Relaxed point defects in Hf3Zr5N8 (R-3m)

Each is one defect in a periodic cell, named by the atoms that it adds and removes. Nearby atoms may have rearranged, and its site needn't be the most stable one. Unless it was free, the lattice is the bulk crystal's, which may come from another functional.

One interstitial H atom (HHf12N32Zr20), relaxed in r2SCAN with the lattice free:
65
Lattice="6.4597 3.7295 -5.2877 0 7.459 5.2877 6.4597 -3.7295 5.2877" pbc="T T T"
N 4.878 2.795 -3.919
N 8.043 2.795 -3.919
N 6.461 5.574 -3.897
Zr 3.228 1.865 -2.634
Hf 6.461 1.865 -2.615
Zr 9.694 1.865 -2.634
Zr 6.461 7.457 -2.606
N 6.461 3.748 -1.369
H 6.461 7.457 -0.611
Zr 0.001 0.01 0.006
Zr 3.233 0 0.013
Zr 6.461 -0.002 0.025
Zr 9.688 0 0.013
Zr 1.614 2.796 0.005
Zr 4.846 2.792 0.013
Zr 8.076 2.792 0.013
Zr 11.307 2.796 0.005
Zr 3.221 5.586 0.006
Zr 6.461 5.608 0.005
Zr 4.859 8.382 0.005
Zr 8.062 8.382 0.005
N 4.871 -0.92 1.376
N 8.05 -0.92 1.376
N 6.461 1.834 1.376
N 3.234 1.861 1.386
N 9.688 1.861 1.386
N 1.632 4.669 1.391
N 4.83 4.688 1.369
N 8.092 4.688 1.369
N 11.29 4.669 1.391
N 3.247 7.429 1.369
N 9.674 7.429 1.369
N 6.461 7.457 1.525
Hf 6.461 -1.855 2.648
Hf 1.628 0.924 2.646
Hf 4.856 0.925 2.648
Hf 8.066 0.925 2.648
Hf 11.294 0.924 2.646
Hf 3.243 3.721 2.646
Hf 9.679 3.721 2.646
Zr 6.461 3.724 2.653
Hf 4.844 6.524 2.673
Hf 8.078 6.524 2.673
N 3.233 0.022 3.931
N 6.461 -0.002 3.91
N 9.689 0.022 3.931
N 1.728 2.731 3.885
N 11.194 2.731 3.885
N 4.826 2.782 3.931
N 8.096 2.782 3.931
N 3.214 5.583 3.918
N 6.461 5.616 3.939
N 9.708 5.583 3.918
N 4.866 8.378 3.939
N 8.055 8.378 3.939
Zr 3.241 1.857 5.293
Zr 6.461 1.861 5.293
Zr 4.849 4.661 5.3
Zr 8.073 4.661 5.3
N 6.461 3.731 6.673
Hf 4.846 2.809 7.934
Hf 8.076 2.809 7.934
N 6.461 1.992 9.173
N 4.868 4.649 9.219
N 8.054 4.649 9.219
